Relaxed structures from a DFT study of F on O's site in amorphous In-Zn oxide (In:Zn = 1:1)

They can include metastable forms and reference structures, such as a clean host or a free molecule. Learned potentials proposed many of the starting structures, and made any amorphous part.

A periodic cell (FIn36O89Zn36, charge +1), relaxed in r2SCAN:
162
Lattice="12.6765 0 0 0 12.6765 0 0 0 12.6765" pbc="T T T"
O 12.622 1.496 0.143
O 11.897 4.944 0.068
Zn 12.495 10.987 0.077
O 11.547 9.213 0.159
Zn 1.807 1.733 0.501
O 8.668 5.045 0.563
Zn 7.044 10.25 0.79
In 1.12 5.306 0.881
O 0.918 7.478 0.89
O 5.659 6.613 0.994
In 4.365 4.956 1.158
Zn 10.432 5.057 1.425
Zn 7.634 6.456 1.38
O 3.485 9.828 1.429
O 9.622 0.372 1.638
Zn 11.602 0.974 1.7
Zn 2.459 8.208 1.748
O 8.89 9.678 1.732
O 10.925 3.096 1.813
O 1.784 3.264 1.844
Zn 11.949 8.112 1.793
O 12.226 11.716 1.842
In 4.044 11.872 1.836
O 2.353 0.424 1.886
O 4.958 1.176 1.931
O 7.516 2.406 1.917
O 6.197 11.311 2.123
O 10.481 6.843 2.209
Zn 6.847 0.567 2.296
O 3.356 6.504 2.474
In 10.295 11.127 2.486
Zn 9.394 2.224 2.609
Zn 3.353 2.329 2.687
Zn 5.235 7.377 2.696
O 0.409 5.543 2.786
O 4.77 3.88 2.943
Zn 1.014 12.431 3.008
O 7.464 6.999 3.23
In 0.083 3.449 3.253
In 9.245 8.282 3.333
O 11.238 9.299 3.283
Zn 6.759 3.428 3.401
O 12.447 1.357 3.562
O 1.726 8.554 3.585
Zn 11.396 6.177 3.895
O 5.047 8.781 3.909
Zn 3.245 9.674 3.944
In 1.901 6.372 4.108
In 6.375 10.504 4.073
O 3.969 11.521 4.075
O 11.081 4.303 4.202
O 6.786 0.059 4.267
O 8.549 2.648 4.332
Zn 0.184 9.553 4.338
O 10.18 12.049 4.37
O 3.344 1.845 4.551
O 8.273 9.733 4.62
O 0.821 11.423 4.651
Zn 4.546 4.666 4.753
In 4.907 0.649 4.924
O 1.325 4.232 4.936
O 6.492 4.591 4.941
O 9.816 7.042 5.01
In 7.902 6.146 5.163
O 0.073 6.796 5.203
In 11.862 0.324 5.322
O 3.718 6.289 5.453
In 8.11 1.062 5.602
In 10.05 3.535 5.723
In 9.552 10.833 5.926
In 2.099 2.712 6.023
In 4.767 8.202 5.99
O 2.98 9.444 6.02
O 5.968 10.064 6.099
In 2.433 11.552 6.075
O 1.102 0.878 6.24
O 12.55 9.174 6.247
O 10.187 1.537 6.276
Zn 11.144 7.797 6.255
O 6.302 1.98 6.392
Zn 0.266 5.242 6.357
O 6.755 7.377 6.408
O 3.894 3.598 6.696
O 8.656 4.771 6.69
Zn 6.855 3.892 6.848
Zn 1.563 8.258 6.759
Zn 7.678 9.041 6.797
O 4.352 12.577 6.848
O 11.061 11.885 7.041
O 8.101 12.111 6.951
O 11.461 4.293 7.151
O 9.599 9.139 7.16
O 1.642 6.21 7.444
In 3.647 5.508 7.648
Zn 12.215 10.465 7.562
In 6.102 11.392 7.645
In 4.72 1.966 7.816
O 1.31 11.436 7.907
O 4.49 7.511 8.02
O 1.367 2.992 8.097
O 5.845 4.973 8.13
Zn 9.949 5.509 8.085
O 11.398 7.005 8.091
In 9.829 0.581 8.215
In 1.039 0.804 8.341
In 6.535 7.017 8.539
O 8.453 2.114 8.658
O 1.732 8.613 8.741
O 6.752 9.539 8.651
In 12.142 3.425 8.914
O 8.592 6.768 8.949
Zn 0.544 7.026 8.863
O 3.057 1.248 8.997
O 11.741 1.28 9.094
In 10.138 8.302 9.14
Zn 3.625 8.621 9.315
O 11.82 9.947 9.406
O 5.99 12.243 9.553
O 5.46 2.343 9.717
O 10.602 4.58 9.79
O 3.499 4.864 9.751
In 1.276 10.375 9.773
Zn 7.162 1.225 9.854
O 8.972 12.348 9.921
Zn 9.264 3.171 10.018
O 3.456 10.58 9.957
In 2.443 3.106 10.214
Zn 10.461 11.055 10.238
In 5.664 4.394 10.262
In 3.946 12.606 10.322
O 9.164 9.572 10.419
In 7.264 10.579 10.449
F 1.194 12.562 10.412
O 6.24 6.454 10.559
O 0.441 3.154 10.739
O 7.772 4.216 10.715
O 0.718 6.692 10.755
Zn 12.177 0.941 11.028
Zn 11.625 5.792 11.046
Zn 2.72 6.318 10.999
In 8.429 6.187 11.088
O 10.315 7.206 11.107
O 3.727 7.957 11.196
O 3.163 1.856 11.747
O 11.172 12.068 11.705
O 9.762 2.34 11.788
O 1.342 10.055 11.838
O 7.134 1.31 11.896
Zn 0.405 8.289 11.868
O 5.891 9.643 11.941
Zn 5.739 7.688 11.964
In 3.713 9.959 12.024
In 9.185 0.289 12.153
O 8.213 11.141 12.256
O 4.373 12.123 12.308
O 2.812 5.048 12.45
In 9.551 8.929 12.416
In 5.11 1.628 12.547
Zn 11.506 3.073 12.465
O 5.564 3.735 12.462
O 7.898 7.683 12.533
In 7.79 3.249 12.636

A periodic cell (FIn36O89Zn36, charge +1), relaxed in HSE06:
162
Lattice="12.6765 0 0 0 12.6765 0 0 0 12.6765" pbc="T T T"
O 11.906 4.932 0.072
O 11.553 9.192 0.142
Zn 12.486 10.979 0.058
O 12.617 1.509 0.156
Zn 1.806 1.739 0.508
O 8.651 5.024 0.59
Zn 7.058 10.275 0.778
In 1.113 5.301 0.902
O 0.929 7.469 0.9
O 5.655 6.624 1.002
In 4.372 4.972 1.162
Zn 10.424 5.061 1.425
Zn 7.626 6.453 1.382
O 3.485 9.834 1.396
O 9.651 0.365 1.633
Zn 11.617 0.952 1.709
O 8.927 9.674 1.686
O 10.92 3.11 1.85
Zn 11.953 8.108 1.787
Zn 2.465 8.211 1.76
O 12.239 11.695 1.836
In 4.043 11.867 1.815
O 2.364 0.421 1.889
O 4.948 1.171 1.89
O 7.514 2.397 1.919
O 1.775 3.263 1.861
O 6.193 11.3 2.134
O 10.487 6.841 2.217
Zn 6.813 0.569 2.3
O 3.369 6.508 2.503
In 10.313 11.115 2.476
Zn 9.386 2.203 2.609
Zn 3.357 2.325 2.69
Zn 5.233 7.381 2.71
O 0.42 5.538 2.802
O 4.779 3.892 2.929
Zn 1.019 12.427 3.009
O 7.488 7.013 3.234
In 0.083 3.446 3.266
In 9.258 8.294 3.321
O 11.248 9.292 3.272
Zn 6.766 3.437 3.402
O 12.45 1.355 3.572
O 1.742 8.556 3.598
Zn 11.396 6.173 3.911
O 5.058 8.783 3.933
Zn 3.256 9.676 3.97
In 1.901 6.379 4.109
In 6.381 10.504 4.077
O 3.973 11.521 4.053
O 11.11 4.299 4.244
O 6.762 0.077 4.277
O 8.542 2.653 4.339
Zn 0.187 9.555 4.339
O 10.228 12.017 4.357
O 3.374 1.865 4.56
O 8.293 9.775 4.556
Zn 4.553 4.695 4.73
O 0.846 11.418 4.656
In 4.88 0.614 4.926
O 1.335 4.215 4.94
O 6.499 4.627 4.931
O 9.816 7.065 5.006
In 7.912 6.175 5.166
O 0.091 6.797 5.21
In 11.862 0.317 5.318
O 3.715 6.296 5.463
In 8.076 1.089 5.612
In 10.049 3.531 5.731
In 9.526 10.848 5.904
In 2.103 2.698 6.018
In 4.782 8.208 6.003
O 2.998 9.45 6.039
O 5.99 10.071 6.103
In 2.415 11.536 6.1
O 1.104 0.87 6.238
O 12.551 9.18 6.249
O 10.164 1.534 6.262
Zn 0.273 5.228 6.348
Zn 11.145 7.808 6.26
O 6.292 1.992 6.412
O 6.769 7.389 6.425
O 3.873 3.591 6.725
O 8.662 4.783 6.674
Zn 6.852 3.905 6.824
Zn 1.561 8.259 6.756
O 4.34 12.569 6.843
Zn 7.667 9.056 6.89
O 8.088 12.126 6.922
O 11.041 11.889 7.021
O 11.463 4.288 7.158
O 9.591 9.173 7.167
O 1.64 6.2 7.458
Zn 12.184 10.468 7.563
In 6.109 11.416 7.635
In 3.629 5.499 7.651
In 4.711 1.972 7.816
O 1.294 11.437 7.912
O 4.504 7.496 8.017
O 1.364 2.966 8.081
O 5.829 4.95 8.131
Zn 9.96 5.508 8.09
O 11.375 7.025 8.1
In 9.827 0.582 8.204
In 1.036 0.801 8.334
In 6.527 6.94 8.522
O 8.473 2.107 8.678
O 1.732 8.613 8.735
O 6.76 9.611 8.662
In 12.144 3.401 8.899
O 8.578 6.778 8.946
Zn 0.533 7.034 8.86
O 3.061 1.228 8.996
O 11.739 1.272 9.065
In 10.118 8.312 9.146
Zn 3.623 8.61 9.311
O 11.815 9.94 9.404
O 5.98 12.267 9.532
O 5.446 2.36 9.703
O 10.621 4.558 9.781
O 3.489 4.842 9.758
In 1.273 10.366 9.762
Zn 7.15 1.244 9.853
O 8.989 12.333 9.896
Zn 9.265 3.174 10.043
O 3.45 10.574 9.951
In 2.447 3.075 10.187
In 5.653 4.385 10.273
Zn 10.466 11.052 10.255
In 3.956 12.583 10.301
In 7.279 10.608 10.448
F 1.185 12.557 10.399
O 6.23 6.441 10.546
O 9.17 9.566 10.461
O 0.454 3.09 10.702
O 7.766 4.223 10.727
O 0.712 6.684 10.748
Zn 12.203 0.967 11.022
Zn 11.624 5.775 11.048
Zn 2.713 6.305 11.009
In 8.409 6.184 11.075
O 10.294 7.174 11.096
O 3.725 7.954 11.189
O 3.163 1.878 11.748
O 11.179 12.093 11.699
O 9.745 2.341 11.812
O 1.34 10.05 11.812
O 7.115 1.342 11.887
Zn 0.433 8.28 11.876
O 5.903 9.644 11.928
Zn 5.742 7.688 11.955
In 3.729 9.956 12.006
In 9.198 0.302 12.149
O 8.161 11.222 12.238
O 4.357 12.123 12.282
In 9.573 8.863 12.416
In 5.098 1.637 12.524
Zn 11.475 3.062 12.525
O 5.553 3.744 12.46
O 2.81 5.082 12.495
O 7.902 7.659 12.522
In 7.768 3.252 12.645
